Relaxed crystal structures

CuBe2O3 (P42/mmc), relaxed in r2SCAN+U:
{"group": "P4_2/mmc", "cell": {"a": 2.758, "c": 12.719}, "sites": [["Cu", "2c", 0, 0.5, 0], ["Be", "4i", 0, 0.5, 0.3228], ["O", "4g", 0, 0, 0.1059], ["O", "2f", 0.5, 0.5, 0.25]]}

Cu2SiO4 (P42/nnm), relaxed in r2SCAN+U:
{"group": "P4_2/nnm", "origin": 1, "cell": {"a": 4.162, "c": 8.964}, "sites": [["Cu", "4d", 0, 0.5, 0.25], ["Si", "2a", 0, 0, 0], ["O", "8m", 0.2231, 0.2231, 0.109]]}

Cu3Si2O7 (P-3m1), relaxed in r2SCAN+U:
{"group": "P-3m1", "cell": {"a": 5.459, "c": 6.476}, "sites": [["Cu", "3e", 0.5, 0, 0], ["Si", "2c", 0, 0, 0.2526], ["O", "6i", 0.1647, 0.8353, 0.1726], ["O", "1b", 0, 0, 0.5]]}

Li2CuO2 (Immm), relaxed in r2SCAN+U:
{"group": "Immm", "cell": {"a": 3.649, "b": 2.861, "c": 9.296}, "sites": [["Cu", "2a", 0, 0, 0], ["Li", "4i", 0, 0, 0.2878], ["O", "4j", 0.5, 0, 0.3564]]}

Li2CuO2 (C2/m), relaxed in HSE06:
{"group": "C2/m", "cell": {"a": 6.28, "b": 2.829, "c": 5.258, "beta": 102.76}, "sites": [["Cu", "2a", 0, 0, 0], ["Li", "4i", 0.3272, 0, 0.3604], ["O", "4i", 0.6078, 0, 0.2543]]}

Li2CuO2 (C2/m), relaxed in r2SCAN+U:
{"group": "C2/m", "cell": {"a": 6.261, "b": 2.833, "c": 5.245, "beta": 102.37}, "sites": [["Cu", "2a", 0, 0, 0], ["Li", "4i", 0.3275, 0, 0.3579], ["O", "4i", 0.6098, 0, 0.2552]]}

CuMgO2 (C2/m), relaxed in r2SCAN+U:
{"group": "C2/m", "cell": {"a": 5.495, "b": 2.856, "c": 5.682, "beta": 119.5}, "sites": [["Cu", "2a", 0, 0, 0], ["Mg", "2d", 0, 0.5, 0.5], ["O", "4i", 0.7037, 0, 0.2664]]}

Cu3Al2O6 (C2/m), relaxed in r2SCAN+U:
{"group": "C2/m", "cell": {"a": 5.302, "b": 8.276, "c": 5.489, "beta": 118.54}, "sites": [["Cu", "2a", 0, 0, 0], ["Cu", "4g", 0, 0.3445, 0], ["Al", "4h", 0, 0.1751, 0.5], ["O", "4i", 0.7673, 0, 0.2715], ["O", "8j", 0.6924, 0.3181, 0.2767]]}

Cu2Mg3O5 (C2/m), relaxed in r2SCAN+U:
{"group": "C2/m", "cell": {"a": 5.408, "b": 2.878, "c": 12.86, "beta": 106.78}, "sites": [["Cu", "4i", 0.3862, 0, 0.2008], ["Mg", "2a", 0, 0, 0], ["Mg", "4i", 0.7742, 0, 0.4012], ["O", "4i", 0.7418, 0, 0.0942], ["O", "4i", 0.031, 0, 0.3073], ["O", "2d", 0, 0.5, 0.5]]}

Cu2Mg3O5 (C2/m), relaxed in r2SCAN+U:
{"group": "C2/m", "cell": {"a": 15.31, "b": 4.091, "c": 3.076, "beta": 93.13}, "sites": [["Cu", "4i", 0.1966, 0, 0.1636], ["Mg", "2a", 0, 0, 0], ["Mg", "4i", 0.5986, 0, 0.5581], ["O", "2b", 0, 0.5, 0], ["O", "4i", 0.0947, 0, 0.5113], ["O", "4i", 0.6921, 0, 0.1003]]}

Cu2Mg3O5 (C2), relaxed in r2SCAN+U:
{"group": "C2", "cell": {"a": 5.051, "b": 3.039, "c": 12.372, "beta": 93.76}, "sites": [["Cu", "4c", 0.7304, 0.8394, 0.1033], ["Mg", "4c", 0.6317, 0.2172, 0.3032], ["Mg", "2b", 0, 0.2162, 0.5], ["O", "2a", 0, -0.0004, 0], ["O", "4c", 0.9545, 0.2031, 0.2085], ["O", "4c", 0.3161, 0.2162, 0.4017]]}
